Relaxed surfaces of LaLuB2O6 (P21/m)

Miller indices refer to the conventional cell with roughly a = 7.7 Å, b = 5.0 Å, c = 6.2 Å, beta = 106.0°. A slab's termination, or an adsorbate's site, needn't be the most stable one. Unless it was free, the lattice is the bulk crystal's, which may come from another functional.

A (210) slab (16 B, 8 La, 8 Lu and 48 O atoms), relaxed in r2SCAN with the first 40 atoms held:
80
Lattice="6.2738 0 0 -2.0662 12.5685 0 0 0 26.2626" pbc="T T F"
O 1.535 11.418 10.781
O 2.054 6.671 10.922
O 4.422 9.765 10.855
O 4.295 3.601 11.025
O 1.927 0.506 11.092
B 0.463 11.901 11.466
O 0.095 2.565 11.593
B 1.311 5.734 11.632
Lu 4.093 5.746 11.649
La 0.623 8.825 11.559
Lu 2.256 2.607 11.653
B 5.038 2.619 11.67
O -0.019 5.788 11.708
La 3.66 12.097 11.743
B 3.819 9.02 11.835
O 4.422 7.847 12.209
O 2.054 4.751 12.277
O 4.295 1.682 12.38
O -0.139 11.157 12.447
O 2.748 9.504 12.52
O 1.535 7.224 13.742
O 4.422 5.571 13.816
O 2.054 2.477 13.883
O 2.228 11.976 13.986
O -0.139 8.881 14.053
B 0.463 7.708 14.427
La 0.623 4.631 14.52
B 1.311 1.541 14.593
Lu 4.093 1.553 14.61
O 4.302 10.94 14.554
Lu 0.189 10.982 14.614
B 2.971 10.994 14.631
O -0.019 1.595 14.669
La 3.66 7.903 14.704
B 3.819 4.827 14.797
O 2.054 0.558 15.238
O 4.422 3.653 15.17
O 2.228 10.057 15.341
O -0.139 6.963 15.408
O 2.748 5.31 15.481
O 0.359 1.351 7.945
O 3.712 3.434 7.87
O 2.146 10.905 7.926
O 4.048 7.844 8.123
O 1.684 4.714 8.283
B 2.543 3.649 8.514
B 1.252 10.047 8.526
O -0.088 10.316 8.484
O -0.004 6.965 8.594
La 2.574 0.334 8.719
B 4.935 6.916 8.688
Lu 4.007 9.955 8.724
B 5.891 0.653 8.841
Lu 2.123 6.784 8.761
La -0.544 3.544 8.896
O 1.816 9.006 9.29
O 4.764 1.186 9.421
O 4.278 5.914 9.416
O -1.94 12.044 9.368
O 2.079 2.743 9.477
O 4.27 1.416 16.785
O 1.585 2.973 16.841
O 0.005 10.813 16.847
O -0.052 4.684 16.895
O 2.466 7.722 16.972
La 0.619 0.615 17.367
B 0.457 3.506 17.421
La 3.775 3.825 17.544
Lu 0.276 6.772 17.538
Lu 2.159 9.944 17.502
B -0.653 9.812 17.575
B 3.806 0.511 17.749
B 3.031 6.681 17.737
O 4.287 9.763 17.669
O 4.37 6.412 17.778
O 2.599 12.014 17.98
O 0.234 8.883 18.139
O -0.284 2.808 18.317
O 2.137 5.823 18.337
O 2.636 0.725 18.393

A (100) slab (8 B, 4 La, 4 Lu and 24 O atoms), relaxed in r2SCAN with the first 20 atoms held:
40
Lattice="5.1334 0 0 0 6.2738 0 0 0 30.4566" pbc="T T F"
O 0.109 2.054 12.447
O 2.458 2.054 12.447
B 1.283 1.311 12.486
Lu 1.283 4.093 12.507
O 1.283 6.254 12.58
La 3.85 0.623 14.209
O 2.676 4.422 14.177
O 5.024 4.422 14.177
B 3.85 3.819 14.548
O 1.283 1.535 15.07
O 3.85 2.748 15.387
B 1.283 0.463 15.908
La 1.283 3.66 16.247
O 0.109 6.135 16.28
O 2.457 6.135 16.28
Lu 3.85 0.189 17.95
O 3.85 4.302 17.877
O 2.675 2.228 18.01
O 5.025 2.228 18.01
B 3.85 2.971 17.97
O 1.283 4.122 8.379
B 1.283 2.817 8.775
O 0.15 2.061 9.04
O 2.417 2.061 9.04
La 1.283 6.094 9.423
O 3.85 0.136 10.376
Lu 3.85 2.364 10.567
B 3.85 5.112 10.741
O 2.688 4.397 10.854
O 5.012 4.397 10.854
O 0.122 6.159 19.603
O 2.445 6.159 19.603
B 1.283 5.445 19.716
Lu 1.283 1.919 19.89
O 1.283 4.147 20.081
La 3.85 4.463 21.034
O 2.717 2.222 21.417
O 4.983 2.222 21.417
B 3.85 1.465 21.682
O 3.85 0.161 22.077

A (10-1) slab (8 B, 4 La, 4 Lu and 24 O atoms), relaxed in r2SCAN with the first 16 atoms held:
40
Lattice="5.1334 0 0 0 8.3824 0 0 0 27.5714" pbc="T T F"
Lu 1.283 1.374 11.414
B 1.283 5.487 11.993
O 2.675 2.784 12.465
O 5.025 2.784 12.465
La 3.85 6.877 12.984
B 3.85 2.445 13.127
O 1.283 0.226 13.246
O 1.283 5.675 13.341
O 3.85 4.792 14.231
O 3.85 1.858 14.325
B 1.283 8.022 14.444
La 1.283 3.59 14.587
O 0.109 7.683 15.107
O 2.458 7.683 15.107
B 3.85 4.979 15.579
Lu 3.85 0.71 16.158
O 1.283 4.473 8.736
O 3.85 7.113 8.997
B 1.283 3.244 9.332
La 1.283 6.619 9.299
O 0.14 2.606 9.753
O 2.427 2.606 9.753
B 3.85 7.884 10.116
Lu 3.85 3.776 10.786
O 2.676 8.177 10.785
O 5.024 8.177 10.785
O 0.096 5.482 11.297
O 2.47 5.482 11.297
O 2.663 4.985 16.274
O 5.037 4.985 16.274
O 0.11 2.289 16.787
O 2.457 2.289 16.787
Lu 1.283 6.691 16.786
B 1.283 2.583 17.455
O 2.707 7.861 17.818
O 4.994 7.861 17.818
B 3.85 7.222 18.239
La 3.85 3.847 18.272
O 1.283 3.353 18.574
O 3.85 5.994 18.836
